Relaxed structures: Ia-3 Lu2O3(110) on R-3m NaLuS2(10-11)

2 cells of Lu2O3(110) on 6 of NaLuS2(10-11), with [1-11] along [2-31-1]; the film is strained by +5.0% and −1.2% in the plane and −1.3% along its normal. The learned potential PET-MAD placed the film on the substrate, for up to three pairs of terminations. DFT then relaxed up to 6 Å on each side of the interface, with the rest of the substrate held and the rest of the film rigid, and the same atoms of each slab alone.

The strained slab of Ia-3 Lu2O3(110) alone (80 Lu and 120 O atoms), relaxed in r2SCAN+rVV10:
200
Lattice="-5.7972 -6.6333 0 11.5945 -13.2666 0 0 0 30.24" pbc="T T F"
O 5.658 -9.977 6.895
O -3.038 -6.661 6.895
O 2.296 -10.851 6.964
O -0.603 -0.902 6.964
O 3.316 -15.166 7.145
Lu 9.1 -13.186 7.122
Lu 0.404 -9.87 7.122
O 0.417 -5.216 7.145
O 6.9 -12.855 7.246
O -1.796 -9.539 7.246
Lu 5.124 -14.12 7.314
Lu 3.721 -9.169 7.275
Lu -4.975 -5.853 7.275
Lu 2.225 -4.17 7.314
O 7.839 -17.359 7.433
Lu 6.971 -8.391 7.444
O 4.941 -7.41 7.433
Lu -1.725 -5.074 7.444
O 4.468 -18.199 7.506
O 1.57 -8.249 7.506
Lu 5.99 -11.286 8.549
Lu -2.706 -7.969 8.549
O 5.745 -15.461 8.743
O 2.846 -5.512 8.743
Lu 3.853 -16.632 8.829
O 8.997 -14.283 8.842
O 4.444 -12.887 8.827
O 0.301 -10.966 8.842
Lu 0.955 -6.682 8.829
O 1.546 -2.937 8.827
Lu 2.474 -11.717 8.924
Lu -0.424 -1.767 8.924
O 7.428 -9.74 9.048
O -1.268 -6.423 9.048
Lu 7.896 -16.162 9.149
O 1.364 -13.547 9.051
O 4.026 -10.113 9.123
O -4.67 -6.797 9.123
Lu 4.997 -6.212 9.149
O -1.534 -3.597 9.051
O 10.076 -11.53 10.398
O 1.38 -8.213 10.398
Lu 5.406 -14.059 10.512
O 6.714 -12.258 10.46
O -1.982 -8.942 10.46
Lu 2.507 -4.11 10.512
Lu 1.479 -14.917 10.731
Lu 8.733 -13.247 10.745
Lu 0.037 -9.931 10.745
O 5.057 -7.783 10.673
Lu -1.419 -4.967 10.731
O -3.639 -4.466 10.673
O 3.69 -15.412 10.756
O 0.791 -5.462 10.756
Lu 6.266 -19.086 10.96
O 7.35 -14.963 11.033
O -1.346 -11.646 11.033
O 2.061 -10.937 10.973
Lu 3.367 -9.136 10.96
O -0.837 -0.987 10.973
Lu 3.786 -17.016 12.266
O 4.732 -13.137 12.327
Lu 0.888 -7.066 12.266
O 1.833 -3.188 12.327
O 1.302 -13.433 12.353
O 7.375 -9.648 12.429
O -1.321 -6.331 12.429
O -1.597 -3.483 12.353
Lu 7.781 -16.483 12.515
Lu 6.284 -11.491 12.483
Lu -2.412 -8.174 12.483
Lu 4.883 -6.533 12.515
O 8.495 -12.232 12.644
O 4.376 -10.308 12.557
O -0.201 -8.916 12.644
O -4.32 -6.991 12.557
O 5.901 -17.656 12.678
Lu 2.851 -11.971 12.725
O 3.002 -7.706 12.678
Lu -0.047 -2.021 12.725
O 7.154 -14.983 13.978
O 4.255 -5.033 13.978
O 3.821 -15.874 14.083
Lu 1.712 -14.859 14.073
O 0.923 -5.924 14.083
Lu -1.187 -4.91 14.073
O 10.637 -13.852 14.163
O 1.941 -10.535 14.163
Lu 5.098 -14.086 14.29
Lu 3.651 -9.111 14.286
Lu -5.044 -5.794 14.286
Lu 2.199 -4.136 14.29
O 5.357 -7.686 14.408
O -3.339 -4.369 14.408
Lu 8.485 -13.313 14.503
O 6.375 -12.303 14.495
Lu -0.211 -9.996 14.503
O -2.321 -8.986 14.495
O 3.04 -13.192 14.597
O 0.141 -3.242 14.597
Lu 7.348 -16.202 15.851
O 4.296 -10.519 15.894
O 7.499 -9.3 15.931
O -4.399 -7.202 15.894
Lu 4.45 -6.252 15.851
O -1.197 -5.983 15.931
O 5.823 -17.867 16.017
O 2.924 -7.917 16.017
Lu 3.915 -16.685 16.093
O 8.614 -11.891 16.144
Lu 2.416 -11.687 16.058
O -0.081 -8.575 16.144
Lu 1.016 -6.735 16.093
Lu -0.482 -1.737 16.058
O 5.468 -15.04 16.249
O 8.896 -14.739 16.221
O 0.2 -11.422 16.221
O 2.57 -5.09 16.249
Lu 6.413 -11.152 16.306
Lu -2.283 -7.835 16.306
O 2.848 -13.202 17.549
O -0.051 -3.252 17.549
Lu 3.929 -9.087 17.617
O 5.259 -7.266 17.612
Lu -4.767 -5.77 17.617
O -3.437 -3.949 17.612
O 6.512 -12.764 17.802
O -2.184 -9.447 17.802
Lu 1.478 -14.915 17.862
O 10.931 -13.744 17.916
Lu 8.722 -13.256 17.861
O 2.235 -10.427 17.916
Lu 0.026 -9.939 17.861
Lu -1.421 -4.965 17.862
O 3.492 -15.93 18.109
Lu 4.822 -14.108 18.101
O 0.593 -5.98 18.109
Lu 1.923 -4.158 18.101
O 5.902 -9.992 18.173
O -2.794 -6.676 18.173
Lu 2.346 -12.059 19.437
Lu -0.553 -2.109 19.437
O 6.154 -18.095 19.478
O 8.55 -11.762 19.502
O -0.146 -8.445 19.502
O 3.256 -8.145 19.478
Lu 7.735 -16.466 19.622
O 8.807 -14.612 19.596
O 0.111 -11.296 19.596
Lu 4.836 -6.516 19.622
O 5.835 -15.28 19.7
Lu 6.311 -11.513 19.677
Lu -2.385 -8.197 19.677
O 2.936 -5.33 19.7
O 4.456 -12.696 19.817
O 1.558 -2.746 19.817
Lu 4.311 -16.924 19.854
O 1.27 -13.927 19.853
Lu 1.413 -6.975 19.854
O -1.628 -3.978 19.853
O 2.355 -10.83 21.194
O 5.656 -9.979 21.163
O -3.04 -6.662 21.163
O -0.544 -0.88 21.194
Lu 8.912 -13.171 21.261
Lu 0.216 -9.854 21.261
O 3.415 -15.493 21.366
O 0.517 -5.543 21.366
Lu 6.517 -19.013 21.529
Lu 3.618 -9.063 21.529
Lu 5.159 -14.056 21.579
O 6.8 -12.624 21.575
O -1.896 -9.308 21.575
Lu 2.261 -4.106 21.579
O 7.804 -17.221 21.655
O 4.906 -7.271 21.655
O 4.442 -18.131 21.826
Lu 7.051 -8.312 21.831
O 1.543 -8.181 21.826
Lu -1.645 -4.995 21.831
O 4.274 -12.733 22.945
O 1.375 -2.783 22.945
Lu 5.758 -11.12 22.965
Lu -2.938 -7.803 22.965
Lu 3.847 -16.602 23.085
O 8.946 -14.24 23.099
Lu 2.444 -11.659 23.145
O 0.25 -10.923 23.099
Lu 0.949 -6.652 23.085
Lu -0.455 -1.709 23.145
O 5.742 -15.571 23.166
O 2.843 -5.621 23.166
Lu 7.906 -15.985 23.319
O 7.548 -9.972 23.347
O -1.148 -6.655 23.347
Lu 5.008 -6.035 23.319
O 1.224 -13.471 23.351
O 3.926 -10.027 23.425
O -4.77 -6.711 23.425
O -1.675 -3.521 23.351
